Relaxed surfaces of YHfPt6 (R-3m)

Miller indices refer to the conventional cell with roughly a = 5.7 Å, c = 28.0 Å. A slab's termination, or an adsorbate's site, needn't be the most stable one. Unless it was free, the lattice is the bulk crystal's, which may come from another functional.

A (0001) slab (2 Hf, 12 Pt and 2 Y atoms), relaxed in r2SCAN:
16
Lattice="5.7278 0 0 -2.8639 4.9604 0 0 0 22.3376" pbc="T T F"
Y 0 0 7.481
Pt -1.394 2.502 7.775
Pt 1.394 2.502 7.775
Pt 0 4.916 7.775
Pt 1.436 0.829 10.042
Pt 4.292 0.829 10.042
Hf 0 3.307 9.974
Pt 2.864 3.302 10.042
Pt 0 1.658 12.296
Pt -1.428 4.131 12.296
Pt 1.428 4.131 12.296
Hf 2.864 1.653 12.363
Pt 2.864 0.044 14.562
Pt 1.47 2.458 14.562
Pt 4.258 2.458 14.562
Y 0 0 14.856

A (0001) slab with O added as an adsorbate (2 Hf, 1 O, 12 Pt and 2 Y atoms), relaxed in r2SCAN with the first 8 atoms held:
17
Lattice="5.7278 0 0 -2.8639 4.9604 0 0 0 22.3376" pbc="T T F"
Y 0 0 6.231
Pt -1.394 2.502 6.525
Pt 1.394 2.502 6.525
Pt 0 4.916 6.525
Hf 0 3.307 8.724
Pt 1.436 0.829 8.792
Pt 4.292 0.829 8.792
Pt 2.864 3.302 8.792
Pt -0.019 1.66 11.028
Pt 1.417 4.147 11.028
Hf 2.84 1.667 11.068
Pt -1.454 4.147 11.112
Pt 1.429 2.482 13.241
Pt 2.812 0.025 13.298
Pt 4.248 2.512 13.298
Y 5.714 0.008 13.776
O 4.046 0.971 14.697

A (0001) slab with O added as an adsorbate (2 Hf, 1 O, 12 Pt and 2 Y atoms), relaxed in r2SCAN with the first 8 atoms held:
17
Lattice="5.7278 0 0 -2.8639 4.9604 0 0 0 22.3376" pbc="T T F"
Y 0 0 6.231
Pt -1.394 2.502 6.525
Pt 1.394 2.502 6.525
Pt 0 4.916 6.525
Hf 0 3.307 8.724
Pt 1.436 0.829 8.792
Pt 4.292 0.829 8.792
Pt 2.864 3.302 8.792
Pt 1.392 4.111 11.035
Pt -0.002 1.618 11.056
Hf 2.847 1.644 11.072
Pt -1.464 4.15 11.056
Pt 4.175 2.41 13.257
Pt 1.336 2.329 13.352
Pt -0.179 4.953 13.352
Y 2.749 4.894 13.71
O 1.074 3.927 14.619
